Relaxed structures from a DFT study of the aqueous cleavage of the B-O bond of B(OH)2-OB(OH)2 (a cluster model of B2O3) by water (helped by H3PO4); 3 further explicit waters

They can include metastable forms and fragments. Learned potentials proposed many of the starting structures.

The reactants' complex (2 B, 15 H, 13 O and 1 P atoms, singlet), relaxed in B3LYP-D4 in a continuum of water:
31
pbc="F F F"
O 1.348 3.929 -1.04
B 1.137 2.875 -0.205
O 1.252 3.016 1.153
O 0.789 1.605 -0.637
B 0.442 1.174 -1.914
O 0.702 2.012 -2.965
O -0.125 -0.043 -2.089
O -2.47 1.052 0.293
O 1.509 -0.498 0.962
P 0.189 -1.258 1.399
O 0.648 -2.672 1.836
O -0.32 -0.628 2.73
O -0.821 -1.223 0.286
O 0.94 -4.432 0.03
O -1.197 -3.457 -1.307
O -0.982 1.807 2.457
H 1.236 3.685 -1.977
H 1.504 3.909 1.433
H 0.41 1.676 -3.826
H -0.341 -0.507 -1.244
H -3.388 0.823 0.5
H -1.994 0.193 0.25
H 1.325 0.308 0.414
H 0.808 -3.378 1.092
H -0.201 2.271 2.089
H 1.762 -4.321 -0.473
H 0.207 -4.175 -0.59
H -1.14 -2.627 -0.779
H -1.06 -3.179 -2.226
H -0.578 0.379 2.664
H -1.591 1.684 1.685

The products' complex (2 B, 15 H, 13 O and 1 P atoms, singlet), relaxed in B3LYP-D4 in a continuum of water:
31
pbc="F F F"
O 3.987 -1.631 -0.817
B 2.681 -1.642 -0.4
O 1.832 -2.592 -0.946
O 2.23 -0.766 0.535
B 1.405 1.313 -1.695
O 0.111 1.466 -1.264
O 2.371 2.175 -1.248
O -0.416 3.15 0.698
O -2.723 -1.922 0.592
P -1.325 -1.473 0.072
O -0.768 -2.804 -0.547
O -0.41 -0.89 1.104
O -1.605 -0.456 -1.093
O -1.531 1.258 2.351
O -3.919 -0.031 1.855
O 1.726 0.321 -2.584
H 4.516 -0.941 -0.39
H 2.247 -3.162 -1.612
H -0.047 2.156 -0.553
H 3.25 1.984 -1.609
H -1.08 3.814 0.456
H -0.864 2.554 1.348
H -3.252 -1.182 1.072
H 0.22 -2.773 -0.729
H 1.267 -0.832 0.751
H -1.033 0.479 1.995
H -1.287 1.323 3.287
H -4.485 0.508 1.281
H -3.149 0.547 2.087
H -0.927 0.294 -1.182
H 0.975 -0.246 -2.815

An intermediate (2 B, 15 H, 13 O and 1 P atoms, singlet), relaxed in B3LYP-D4 in a continuum of water:
31
pbc="F F F"
O 3.327 0.612 -0.292
B 2.304 -0.295 -0.333
O 2.493 -1.586 0.106
O 1.047 0.009 -0.793
B 0.475 1.358 -0.987
O -0.065 1.856 0.364
O -0.707 1.306 -1.84
O 0.419 -1.575 2.191
O -2.067 -1.505 0.83
P -1.957 -1.718 -0.641
O -2.838 -2.958 -1.053
O -0.501 -2.052 -1.121
O -2.47 -0.515 -1.498
O 1.133 1.035 2.484
O -2.379 1.183 1.273
O 1.516 2.242 -1.44
H 3.011 1.463 -0.666
H 3.401 -1.764 0.397
H 0.493 1.588 1.177
H -0.459 1.308 -2.776
H 1.067 -1.807 1.5
H -0.45 -1.571 1.732
H -3.142 1.47 0.748
H -2.87 -3.16 -2.006
H 0.142 -1.272 -1.005
H -1.022 1.603 0.615
H 2.102 1.066 2.468
H -2.364 0.199 1.191
H 0.896 0.07 2.448
H -1.78 0.24 -1.639
H 1.243 3.17 -1.434
